Relaxed structures: Ibam SiS2(110) on P4/nmm AgLaOS(001)

2 cells of SiS2(110) on 4 of AgLaOS(001), with [001] along [110]; the film is strained by +4.1% and +3.7% in the plane and −1.3% along its normal. The learned potential PET-MAD placed the film on the substrate, for up to three pairs of terminations. DFT then relaxed up to 6 Å on each side of the interface, with the rest of the substrate held and the rest of the film rigid, and the same atoms of each slab alone.

The interface (16 Ag, 16 La, 16 O, 48 S and 16 Si atoms), relaxed in r2SCAN+rVV10:
112
Lattice="4.0521 4.0521 0 -8.1043 8.1043 0 0 0 50.4" pbc="T T F"
Ag 0.002 4.048 7.082
Ag -4.05 8.1 7.082
Ag 0.002 8.1 7.082
Ag -4.05 12.152 7.082
S -0.01 2.021 8.285
S -4.062 6.073 8.285
S -0.01 6.073 8.285
S -4.062 10.125 8.285
La -2.028 4.052 9.935
La 2.024 4.052 9.935
La -6.08 8.104 9.935
La -2.028 8.104 9.935
O -0.001 4.051 11.125
O 4.051 4.051 11.125
O -4.053 8.103 11.125
O -0.001 8.103 11.125
O 2.026 2.026 11.151
O -2.027 6.078 11.151
O 2.025 6.078 11.151
O -2.027 10.13 11.151
La 0 2.026 12.38
La -4.052 6.078 12.38
La 0 6.078 12.38
La -4.052 10.13 12.38
S -2.026 4.052 13.916
S 2.026 4.052 13.916
S -6.078 8.104 13.916
S -2.026 8.104 13.916
Ag 0 0 15.654
Ag -2.026 2.026 15.654
Ag 2.026 2.026 15.654
Ag -4.052 4.052 15.654
Ag 0 4.052 15.654
Ag -6.078 6.078 15.654
Ag -2.026 6.078 15.654
Ag -4.052 8.104 15.654
S 0 2.026 17.392
S -4.052 6.078 17.392
S 0 6.078 17.392
S -4.052 10.13 17.392
La -2.026 4.052 18.927
La 2.026 4.052 18.927
La -6.078 8.104 18.927
La -2.026 8.104 18.927
O 0.004 4.049 20.138
O -4.055 4.056 20.14
O -2.022 2.022 20.171
O -6.075 6.08 20.165
O -2.028 6.081 20.171
O -8.103 8.103 20.154
O -4.054 8.105 20.16
O -6.079 10.127 20.175
La 0.003 2.032 21.388
La -4.056 6.075 21.417
La -0.003 6.083 21.38
La -4.04 10.13 21.376
S -2.034 4.079 22.937
S 1.952 4.041 23.044
S -1.963 8.163 23.024
S -6.095 7.971 23.084
Ag -5.965 10.072 24.171
Ag -2.034 2.105 24.254
Ag -1.842 6.07 24.274
Ag -2.453 10.047 24.501
S -3.6 6.86 26.017
S -0.553 1.237 26.141
S -0.114 4.823 26.834
S -2.953 10.289 27.003
Si 1.92 4.809 27.542
Si -2.891 8.193 27.541
Si -0.105 2.796 27.553
Si -4.913 6.176 27.571
S -0.806 8.14 28.053
S 1.934 2.771 28.212
S -1.638 2.284 28.976
S -4.257 7.56 29.084
S -1.386 5.421 30.688
S -3.425 11.504 30.683
S 1.274 2.76 31.8
S -0.752 8.838 31.8
Si -2.701 4.704 32.235
Si -0.674 6.733 32.233
Si -6.752 8.759 32.233
Si -4.727 10.782 32.235
S 1.43 6.652 32.668
S -4.648 8.678 32.668
S -1.975 6.008 33.782
S -4.001 12.087 33.782
S 0.682 3.348 35.434
S -1.344 9.427 35.434
S 1.328 6.757 36.548
S -4.75 8.784 36.548
Si -0.621 2.623 36.983
Si 1.407 4.653 36.981
Si -4.672 6.679 36.981
Si -2.647 8.701 36.983
S 3.511 4.571 37.415
S -2.567 6.597 37.415
S 0.105 3.928 38.529
S -1.921 10.006 38.529
S 0.594 7.471 40.209
S -5.484 9.497 40.209
S 3.272 4.794 41.387
S -2.806 6.82 41.387
Si -2.718 4.704 41.765
Si -0.691 6.729 41.766
Si -6.769 8.755 41.766
Si -4.744 10.782 41.765
S -0.609 4.622 42.176
S -2.635 10.7 42.176
S 0.055 8.01 43.319
S -6.024 10.036 43.319

The strained slab of Ibam SiS2(110) alone (32 S and 16 Si atoms), relaxed in r2SCAN+rVV10:
48
Lattice="4.0521 4.0521 0 -8.1043 8.1043 0 0 0 30.72" pbc="T T F"
S 2.424 4.96 6.652
S -3.648 6.992 6.652
S -0.958 4.287 7.828
S -2.979 10.373 7.824
Si -0.869 2.175 8.21
Si 1.155 4.202 8.211
Si -4.918 6.237 8.211
Si -2.889 8.261 8.211
S 1.251 2.083 8.57
S -0.769 8.17 8.57
S 1.906 5.481 9.767
S -4.166 7.515 9.769
S -1.347 5.362 11.442
S -3.372 11.439 11.443
S 1.315 2.704 12.55
S -0.711 8.782 12.55
Si -2.66 4.648 12.985
Si -0.633 6.678 12.983
Si -6.711 8.704 12.983
Si -4.686 10.726 12.985
S 1.472 6.596 13.417
S -4.606 8.622 13.417
S -1.934 5.953 14.531
S -3.96 12.031 14.531
S 0.723 3.293 16.184
S -1.303 9.371 16.184
S 1.37 6.702 17.298
S -4.708 8.728 17.298
Si -0.579 2.567 17.732
Si 1.448 4.597 17.73
Si -4.63 6.623 17.73
Si -2.605 8.646 17.732
S 3.553 4.515 18.165
S -2.526 6.542 18.165
S 0.147 3.872 19.279
S -1.879 9.95 19.279
S 0.636 7.415 20.959
S -5.443 9.441 20.959
S 3.314 4.738 22.137
S -2.764 6.764 22.137
Si -2.676 4.648 22.515
Si -0.65 6.673 22.516
Si -6.728 8.699 22.516
Si -4.702 10.726 22.515
S -0.567 4.566 22.926
S -2.593 10.644 22.926
S 0.096 7.955 24.069
S -5.982 9.981 24.069
